Relaxed crystal structures

KGdGeS4 (P21), relaxed in PBE:
{"group": "P2_1", "cell": {"a": 6.597, "b": 6.756, "c": 8.786, "beta": 107.15}, "sites": [["K", "2a", 0.2688, 0.26, 0.0661], ["Gd", "2a", 0.2283, 0.2408, 0.5512], ["Ge", "2a", 0.2264, 0.7773, 0.3268], ["S", "2a", 0.4336, 0.8477, 0.5718], ["S", "2a", 0.4304, 0.7788, 0.1679], ["S", "2a", 0.9773, 0.0132, 0.2804], ["S", "2a", 0.0225, 0.5068, 0.3006]]}

Cs5GdS4 (I222), relaxed in PBE:
{"group": "I222", "cell": {"a": 7.886, "b": 13.45, "c": 8.658}, "sites": [["Gd", "2a", 0, 0, 0], ["Cs", "2c", 0, 0, 0.5], ["Cs", "8k", 0.3691, 0.8492, 0.2114], ["S", "8k", 0.1998, 0.1058, 0.1812]]}

Cs5GdS4 (C2/c), relaxed in PBE:
{"group": "C2/c", "cell": {"a": 15.391, "b": 8.801, "c": 15.389, "beta": 117.44}, "sites": [["Gd", "4e", 0, -0.0091, 0.25], ["Cs", "4e", 0, 0.4903, 0.25], ["Cs", "8f", 0.1301, 0.1559, 0.5318], ["Cs", "8f", 0.2768, 0.822, 0.3721], ["S", "8f", 0.153, 0.1696, 0.2935], ["S", "8f", 0.0526, 0.8067, 0.4016]]}

Cs4KGdS4 (I-4), relaxed in PBE:
{"group": "I-4", "cell": {"a": 7.725, "c": 13.354}, "sites": [["Gd", "2a", 0, 0, 0], ["K", "2d", 0, 0.5, 0.75], ["Cs", "8g", 0.6282, 0.7504, 0.8715], ["S", "8g", 0.2084, 0.1847, 0.1154]]}

Cs5GdS4 (P-42c), relaxed in PBE:
{"group": "P-42c", "cell": {"a": 8.147, "c": 13.558}, "sites": [["Gd", "2b", 0.5, 0, 0.25], ["Cs", "2a", 0, 0, 0.25], ["Cs", "8n", 0.2577, 0.3657, 0.3922], ["S", "8n", 0.6801, 0.2068, 0.3553]]}
